Relaxed structures: CoTeI

Sheets with different numbers of (001) layers were taken from layered CoTeI, stacked as in the bulk. Indices refer to the conventional cell of the ordered crystal (Pmmn). Each sheet stands free in vacuum, and its atoms and in-plane lattice relaxed.

CoTeI (Pmmn), relaxed in LDA (CP2K):
{"group": "Pmmn", "origin": 2, "cell": {"a": 3.756, "b": 5.014, "c": 7.98}, "sites": [["Co", "2a", 0.25, 0.25, 0.8599], ["I", "2b", 0.25, 0.75, 0.3586], ["Te", "2b", 0.25, 0.75, 0.9308]]}

A sheet of CoTeI (Pmmn), 1 layer, relaxed in r2SCAN+rVV10 (our DFT code):
6
Lattice="5.026 0 0 0 3.7584 0 0 0 18.8753" pbc="T T F"
I 0 1.879 6.501
Co 0 0 8.294
Te 2.513 0 8.896
Te 0 1.879 9.979
Co 2.513 1.879 10.582
I 2.513 0 12.374

A sheet of CoTeI (Pmmn), 1 layer, relaxed in rVV10 (our DFT code):
6
Lattice="5.1256 0 0 0 3.8247 0 0 0 18.8753" pbc="T T F"
I 0 1.912 6.451
Co 0 0 8.266
Te 2.563 0 8.897
Te 0 1.912 9.978
Co 2.563 1.912 10.609
I 2.563 0 12.425

A sheet of CoTeI (Pmmn), 1 layer, relaxed in LDA (CP2K):
6
Lattice="4.9901 0 0 0 3.7436 0 0 0 18.8753" pbc="T T F"
I 0 1.872 6.547
Co 0 0 8.303
Te 2.495 0 8.901
Te 0 1.872 9.974
Co 2.495 1.872 10.572
I 2.495 0 12.329

A sheet of CoTeI (Pmmn), 2 layers, relaxed in r2SCAN+rVV10 (our DFT code):
12
Lattice="5.0359 0 0 0 3.7644 0 0 0 27.0467" pbc="T T F"
I 0 1.882 6.423
Co 0 0 8.214
Te 2.518 0 8.806
Te 0 1.882 9.9
Co 2.518 1.882 10.489
I 2.518 0 12.267
I 0 1.882 14.78
Co 0 0 16.558
Te 2.518 0 17.146
Te 0 1.882 18.241
Co 2.518 1.882 18.833
I 2.518 0 20.623

A sheet of CoTeI (Pmmn), 2 layers, relaxed in rVV10 (our DFT code):
12
Lattice="5.1435 0 0 0 3.8329 0 0 0 27.0467" pbc="T T F"
I 0 1.916 6.427
Co 0 0 8.237
Te 2.572 0 8.854
Te 0 1.916 9.953
Co 2.572 1.916 10.56
I 2.572 0 12.359
I 0 1.916 14.687
Co 0 0 16.486
Te 2.572 0 17.094
Te 0 1.916 18.193
Co 2.572 1.916 18.81
I 2.572 0 20.62

A sheet of CoTeI (Pmmn), 2 layers, relaxed in LDA (CP2K):
12
Lattice="5.0001 0 0 0 3.7496 0 0 0 27.0467" pbc="T T F"
I 0 1.875 6.626
Co 0 0 8.378
Te 2.5 0 8.967
Te 0 1.875 10.053
Co 2.5 1.875 10.634
I 2.5 0 12.383
I 0 1.875 14.664
Co 0 0 16.412
Te 2.5 0 16.994
Te 0 1.875 18.08
Co 2.5 1.875 18.669
I 2.5 0 20.421

A sheet of CoTeI (Pmmn), 3 layers, relaxed in r2SCAN+rVV10 (our DFT code):
18
Lattice="5.0405 0 0 0 3.7665 0 0 0 35.2181" pbc="T T F"
I 0 1.883 6.361
Co 0 0 8.15
Te 2.52 0 8.742
Te 0 1.883 9.837
Co 2.52 1.883 10.424
I 2.52 0 12.201
I 0 1.883 14.701
Co 0 0 16.477
Te 2.52 0 17.055
Te 0 1.883 18.163
Co 2.52 1.883 18.741
I 2.52 0 20.518
I 0 1.883 23.017
Co 0 0 24.794
Te 2.52 0 25.381
Te 0 1.883 26.477
Co 2.52 1.883 27.068
I 2.52 0 28.857

A sheet of CoTeI (Pmmn), 3 layers, relaxed in rVV10 (our DFT code):
18
Lattice="5.1496 0 0 0 3.836 0 0 0 35.2181" pbc="T T F"
I 0 1.918 6.419
Co 0 0 8.228
Te 2.575 0 8.844
Te 0 1.918 9.942
Co 2.575 1.918 10.549
I 2.575 0 12.347
I 0 1.918 14.662
Co 0 0 16.457
Te 2.575 0 17.05
Te 0 1.918 18.168
Co 2.575 1.918 18.762
I 2.575 0 20.556
I 0 1.918 22.871
Co 0 0 24.669
Te 2.575 0 25.276
Te 0 1.918 26.374
Co 2.575 1.918 26.99
I 2.575 0 28.799

A sheet of CoTeI (Pmmn), 3 layers, relaxed in LDA (CP2K):
18
Lattice="5.0051 0 0 0 3.7529 0 0 0 35.2181" pbc="T T F"
I 0 1.876 6.736
Co 0 0 8.486
Te 2.503 0 9.074
Te 0 1.876 10.16
Co 2.503 1.876 10.74
I 2.503 0 12.487
I 0 1.876 14.745
Co 0 0 16.489
Te 2.503 0 17.057
Te 0 1.876 18.161
Co 2.503 1.876 18.729
I 2.503 0 20.473
I 0 1.876 22.732
Co 0 0 24.478
Te 2.503 0 25.058
Te 0 1.876 26.144
Co 2.503 1.876 26.732
I 2.503 0 28.482
